Relaxed structures from a DFT study of SiH3Cl adsorbed on bare TiN(100)

They can include metastable forms and reference structures, such as a clean host or a free molecule. Learned potentials proposed many of the starting structures, and made any amorphous part.

A slab (ClH3N52SiTi52), relaxed in rev-vdW-DF2 with the first 52 atoms held:
109
Lattice="10.7851 0 0 0 10.7851 0 0 0 23.0322" pbc="T T F"
N 0 0 5.007
Ti 2.074 0.415 5.007
N 4.148 0.829 5.007
Ti 6.222 1.245 5.007
N 8.297 1.659 5.007
Ti 10.37 2.074 5.007
N 1.659 2.489 5.007
Ti 3.733 2.904 5.007
N 5.807 3.319 5.007
Ti 7.881 3.733 5.007
N 9.955 4.148 5.007
Ti 1.245 4.563 5.007
N 3.319 4.978 5.007
Ti 5.393 5.393 5.007
N 7.466 5.807 5.007
Ti 9.54 6.222 5.007
N 0.829 6.637 5.007
Ti 2.904 7.052 5.007
N 4.978 7.466 5.007
Ti 7.052 7.881 5.007
N 9.126 8.297 5.007
Ti 0.415 8.711 5.007
N 2.489 9.126 5.007
Ti 4.563 9.54 5.007
N 6.637 9.955 5.007
Ti 8.711 10.37 5.007
Ti 0 0 7.122
N 2.074 0.415 7.122
Ti 4.148 0.829 7.122
N 6.222 1.245 7.122
Ti 8.297 1.659 7.122
N 10.37 2.074 7.122
Ti 1.659 2.489 7.122
N 3.733 2.904 7.122
Ti 5.807 3.319 7.122
N 7.881 3.733 7.122
Ti 9.955 4.148 7.122
N 1.245 4.563 7.122
Ti 3.319 4.978 7.122
N 5.393 5.393 7.122
Ti 7.466 5.807 7.122
N 9.54 6.222 7.122
Ti 0.829 6.637 7.122
N 2.904 7.052 7.122
Ti 4.978 7.466 7.122
N 7.052 7.881 7.122
Ti 9.126 8.297 7.122
N 0.415 8.711 7.122
Ti 2.489 9.126 7.122
N 4.563 9.54 7.122
Ti 6.637 9.955 7.122
N 8.711 10.37 7.122
Ti 2.055 0.401 9.235
N 4.144 0.83 9.247
Ti 6.225 1.253 9.22
N 8.298 1.658 9.249
Ti 10.372 2.05 9.23
N 1.66 2.49 9.249
Ti 3.741 2.903 9.222
N 5.808 3.319 9.246
Ti 7.875 3.733 9.222
N 9.955 4.143 9.248
Ti 1.244 4.576 9.232
N 3.318 4.978 9.248
Ti 5.391 5.385 9.221
N 7.47 5.808 9.248
Ti 9.556 6.236 9.239
N 0.827 6.639 9.237
Ti 2.882 7.053 9.242
N 4.977 7.466 9.249
Ti 7.06 7.881 9.231
Ti 4.552 9.543 9.23
N 6.637 9.957 9.248
Ti 8.736 10.371 9.237
N 9.126 8.3 9.254
Ti 0.414 8.715 9.28
N 2.488 9.123 9.254
N 0.003 10.78 9.273
Ti 4.149 0.848 11.236
Ti 8.28 1.656 11.242
Ti 1.67 2.509 11.241
Ti 5.809 3.32 11.241
Ti 9.943 4.125 11.236
Ti 3.336 4.976 11.24
Ti 7.47 5.794 11.238
Ti 4.996 7.457 11.239
Ti 6.613 9.966 11.236
Ti 0.843 6.518 11.278
Ti 9.021 8.294 11.252
Ti 2.59 9.148 11.252
Ti 10.772 0.119 11.375
N 2.094 0.422 11.36
N 6.221 1.252 11.387
N 10.36 2.1 11.367
N 3.743 2.904 11.386
N 7.874 3.735 11.386
N 1.253 4.542 11.399
N 5.394 5.387 11.389
N 9.527 6.218 11.379
N 2.916 7.05 11.38
N 7.042 7.878 11.399
N 4.57 9.547 11.399
N 8.69 10.372 11.361
N 0.415 8.703 11.569
H 0.797 6.808 13.228
Si 0.492 8.356 13.293
Cl 10.77 0.112 13.831
H 9.962 8.236 13.996
H 1.766 8.75 13.972

A slab (ClH3N52SiTi52), relaxed in vdW-DF2 with the first 52 atoms held:
109
Lattice="11.0371 0 0 0 11.0371 0 0 0 23.5704" pbc="T T F"
N 0 0 5.124
Ti 2.122 0.424 5.124
N 4.245 0.849 5.124
Ti 6.367 1.274 5.124
N 8.491 1.698 5.124
Ti 10.613 2.122 5.124
N 1.698 2.547 5.124
Ti 3.821 2.972 5.124
N 5.943 3.396 5.124
Ti 8.065 3.821 5.124
N 10.188 4.245 5.124
Ti 1.274 4.67 5.124
N 3.396 5.094 5.124
Ti 5.519 5.519 5.124
N 7.641 5.943 5.124
Ti 9.763 6.367 5.124
N 0.849 6.792 5.124
Ti 2.972 7.217 5.124
N 5.094 7.641 5.124
Ti 7.217 8.065 5.124
N 9.339 8.491 5.124
Ti 0.424 8.915 5.124
N 2.547 9.339 5.124
Ti 4.67 9.763 5.124
N 6.792 10.188 5.124
Ti 8.915 10.613 5.124
Ti 0 0 7.288
N 2.122 0.424 7.288
Ti 4.245 0.849 7.288
N 6.367 1.274 7.288
Ti 8.491 1.698 7.288
N 10.613 2.122 7.288
Ti 1.698 2.547 7.288
N 3.821 2.972 7.288
Ti 5.943 3.396 7.288
N 8.065 3.821 7.288
Ti 10.188 4.245 7.288
N 1.274 4.67 7.288
Ti 3.396 5.094 7.288
N 5.519 5.519 7.288
Ti 7.641 5.943 7.288
N 9.763 6.367 7.288
Ti 0.849 6.792 7.288
N 2.972 7.217 7.288
Ti 5.094 7.641 7.288
N 7.217 8.065 7.288
Ti 9.339 8.491 7.288
N 0.424 8.915 7.288
Ti 2.547 9.339 7.288
N 4.67 9.763 7.288
Ti 6.792 10.188 7.288
N 8.915 10.613 7.288
Ti 6.371 1.282 9.433
Ti 10.616 2.087 9.444
Ti 3.831 2.971 9.436
Ti 8.057 3.82 9.434
Ti 1.274 4.68 9.446
Ti 5.518 5.511 9.434
Ti 7.226 8.067 9.446
Ti 4.656 9.767 9.446
Ti 2.09 0.406 9.46
N 4.239 0.85 9.473
N 8.491 1.695 9.473
N 1.7 2.547 9.474
N 5.944 3.396 9.469
N 10.187 4.239 9.471
N 3.396 5.094 9.472
N 7.646 5.945 9.473
Ti 9.785 6.387 9.463
N 0.846 6.798 9.467
Ti 2.943 7.218 9.467
N 5.094 7.641 9.475
N 9.342 8.495 9.486
Ti 0.423 8.927 9.458
N 2.543 9.336 9.485
N 6.791 10.19 9.475
Ti 8.954 10.614 9.463
N 0.004 11.028 9.516
Ti 4.246 0.878 11.503
Ti 8.46 1.69 11.51
Ti 1.718 2.581 11.508
Ti 5.946 3.398 11.509
Ti 10.166 4.209 11.497
Ti 3.427 5.094 11.506
Ti 7.651 5.924 11.506
Ti 0.86 6.64 11.546
Ti 5.121 7.626 11.507
Ti 9.215 8.503 11.523
Ti 2.664 9.366 11.523
Ti 6.754 10.204 11.504
N 2.139 0.433 11.618
N 6.364 1.283 11.642
N 10.601 2.153 11.605
N 3.832 2.974 11.641
N 8.057 3.822 11.64
N 5.522 5.513 11.643
N 9.748 6.359 11.633
N 2.989 7.213 11.634
N 8.893 10.616 11.619
Ti 11.027 0.16 11.73
N 1.283 4.648 11.657
N 7.213 8.065 11.657
N 4.67 9.771 11.657
N 0.429 8.894 11.941
H 0.813 6.938 13.586
Si 0.519 8.45 13.639
Cl 10.98 0.342 14.18
H 10.274 8.484 14.376
H 1.701 8.963 14.367

A slab (ClH3N52SiTi52), relaxed in RPBE with the first 52 atoms held:
109
Lattice="10.896 0 0 0 10.896 0 0 0 23.2691" pbc="T T F"
N 0 0 5.058
Ti 2.095 0.419 5.058
N 4.191 0.838 5.058
Ti 6.286 1.258 5.058
N 8.382 1.676 5.058
Ti 10.477 2.095 5.058
N 1.676 2.514 5.058
Ti 3.772 2.934 5.058
N 5.867 3.353 5.058
Ti 7.962 3.772 5.058
N 10.057 4.191 5.058
Ti 1.258 4.61 5.058
N 3.353 5.029 5.058
Ti 5.448 5.448 5.058
N 7.543 5.867 5.058
Ti 9.639 6.286 5.058
N 0.838 6.706 5.058
Ti 2.934 7.124 5.058
N 5.029 7.543 5.058
Ti 7.124 7.962 5.058
N 9.22 8.382 5.058
Ti 0.419 8.801 5.058
N 2.514 9.22 5.058
Ti 4.61 9.639 5.058
N 6.706 10.057 5.058
Ti 8.801 10.477 5.058
Ti 0 0 7.195
N 2.095 0.419 7.195
Ti 4.191 0.838 7.195
N 6.286 1.258 7.195
Ti 8.382 1.676 7.195
N 10.477 2.095 7.195
Ti 1.676 2.514 7.195
N 3.772 2.934 7.195
Ti 5.867 3.353 7.195
N 7.962 3.772 7.195
Ti 10.057 4.191 7.195
N 1.258 4.61 7.195
Ti 3.353 5.029 7.195
N 5.448 5.448 7.195
Ti 7.543 5.867 7.195
N 9.639 6.286 7.195
Ti 0.838 6.706 7.195
N 2.934 7.124 7.195
Ti 5.029 7.543 7.195
N 7.124 7.962 7.195
Ti 9.22 8.382 7.195
N 0.419 8.801 7.195
Ti 2.514 9.22 7.195
N 4.61 9.639 7.195
Ti 6.706 10.057 7.195
N 8.801 10.477 7.195
Ti 2.071 0.404 9.336
N 4.185 0.839 9.338
Ti 6.289 1.267 9.316
N 8.383 1.674 9.341
Ti 10.479 2.067 9.329
N 1.677 2.516 9.342
Ti 3.781 2.933 9.318
N 5.868 3.353 9.336
Ti 7.955 3.771 9.318
N 10.057 4.185 9.34
Ti 1.257 4.624 9.329
N 3.352 5.03 9.34
Ti 5.447 5.439 9.317
N 7.548 5.868 9.338
Ti 9.657 6.302 9.34
N 0.835 6.709 9.339
Ti 2.908 7.125 9.343
N 5.029 7.543 9.34
Ti 7.134 7.962 9.328
Ti 4.597 9.642 9.327
N 6.705 10.06 9.339
Ti 8.831 10.477 9.338
N 9.221 8.386 9.352
Ti 0.418 8.807 9.354
N 2.512 9.217 9.352
N 0.004 10.89 9.381
Ti 4.191 0.861 11.339
Ti 8.359 1.67 11.348
Ti 1.691 2.543 11.348
Ti 5.869 3.354 11.346
Ti 10.042 4.162 11.341
Ti 3.375 5.03 11.345
Ti 7.549 5.85 11.342
Ti 5.052 7.531 11.343
Ti 6.675 10.071 11.34
Ti 0.85 6.577 11.398
Ti 9.102 8.383 11.363
Ti 2.627 9.242 11.363
Ti 10.885 0.135 11.519
N 2.118 0.43 11.481
N 6.284 1.266 11.51
N 10.466 2.123 11.491
N 3.783 2.936 11.508
N 7.954 3.773 11.509
N 1.266 4.591 11.523
N 5.45 5.442 11.512
N 9.621 6.279 11.499
N 2.952 7.122 11.5
N 7.117 7.96 11.522
N 4.614 9.646 11.523
N 8.774 10.479 11.482
N 0.421 8.79 11.742
H 0.801 6.859 13.39
Si 0.498 8.406 13.466
Cl 10.875 0.146 14.009
H 10.095 8.313 14.203
H 1.738 8.809 14.199
